Relaxed surfaces of Se4In3S (P3m1)

Miller indices refer to the conventional cell with roughly a = 3.9 Å, c = 15.6 Å. A slab's termination, or an adsorbate's site, needn't be the most stable one. Unless it was free, the lattice is the bulk crystal's, which may come from another functional.

A (0001) slab (3 In, 1 S and 4 Se atoms, net moment 0.9 μB), relaxed in r2SCAN+rVV10 with the first 3 atoms held:
8
Lattice="3.982 0 0 -1.991 3.4485 0 0 0 26.7532" pbc="T T F"
Se 1.991 1.149 10.168
Se 0 0 13.032
In 0 2.299 14.262
Se 0 2.299 7.146
In 0 0 8.65
S 0 2.299 16.669
In 1.991 1.149 18.223
Se 0 0 19.582

A (0001) slab with CO added as an adsorbate (1 C, 9 In, 1 O, 3 S and 12 Se atoms), relaxed in r2SCAN+rVV10 with the first 15 atoms held:
26
Lattice="0 6.897 0 -5.973 3.4485 0 0 0 26.7532" pbc="T T F"
Se 0 0 5.921
Se -1.991 3.448 5.921
Se -3.982 6.897 5.921
In -1.991 1.149 7.28
In -3.982 4.598 7.28
In 0 4.598 7.28
S -3.982 2.299 8.834
S 0 2.299 8.834
S -1.991 5.747 8.834
In -3.982 2.299 11.241
In 0 2.299 11.241
In -1.991 5.747 11.241
Se 0 0 12.472
Se -1.991 3.448 12.472
Se -3.982 6.897 12.472
Se -1.833 1.252 15.48
Se 0 4.431 15.481
Se -4.14 4.7 15.48
In -2.199 3.576 16.835
In 0 6.675 16.844
In -3.774 7.024 16.835
Se -3.98 2.319 18.481
Se -1.993 5.768 18.481
Se 0 2.748 19.591
C 0 1.268 20.465
O 0 0.312 21.105

A (0001) slab with CO added as an adsorbate (1 C, 9 In, 1 O, 3 S and 12 Se atoms), relaxed in r2SCAN+rVV10 with the first 15 atoms held:
26
Lattice="0 6.897 0 -5.973 3.4485 0 0 0 26.7532" pbc="T T F"
Se 0 0 5.921
Se -1.991 3.448 5.921
Se -3.982 6.897 5.921
In -1.991 1.149 7.28
In -3.982 4.598 7.28
In 0 4.598 7.28
S -3.982 2.299 8.834
S 0 2.299 8.834
S -1.991 5.747 8.834
In -3.982 2.299 11.241
In 0 2.299 11.241
In -1.991 5.747 11.241
Se 0 0 12.472
Se -1.991 3.448 12.472
Se -3.982 6.897 12.472
Se -2.046 8.064 15.412
Se -0.116 4.473 15.601
Se -3.836 4.665 16.054
In -0.082 6.856 16.572
In -4.059 7.095 17.035
In -1.981 3.1 17.203
Se -3.439 8.65 18.985
Se -0.085 3.091 19.133
Se -0.596 6.616 19.122
C -5.48 4.74 19.635
O -4.479 4.618 20.258

A (0001) slab (9 In, 3 S and 12 Se atoms, net moment 1 μB), relaxed in r2SCAN+rVV10 with the first 15 atoms held:
24
Lattice="0 6.897 0 -5.973 3.4485 0 0 0 26.7532" pbc="T T F"
Se 0 0 5.921
Se -1.991 3.448 5.921
Se -3.982 6.897 5.921
In -1.991 1.149 7.28
In -3.982 4.598 7.28
In 0 4.598 7.28
S -3.982 2.299 8.834
S 0 2.299 8.834
S -1.991 5.747 8.834
In -3.982 2.299 11.241
In 0 2.299 11.241
In -1.991 5.747 11.241
Se 0 0 12.472
Se -1.991 3.448 12.472
Se -3.982 6.897 12.472
Se -1.885 1.139 15.631
Se -4.088 4.587 15.631
Se 0 4.737 15.597
In -1.995 3.502 16.7
In -3.978 6.951 16.7
In 0 0.052 17.246
Se -1.928 3.436 19.27
Se -4.044 6.885 19.27
Se 0 2.059 19.422
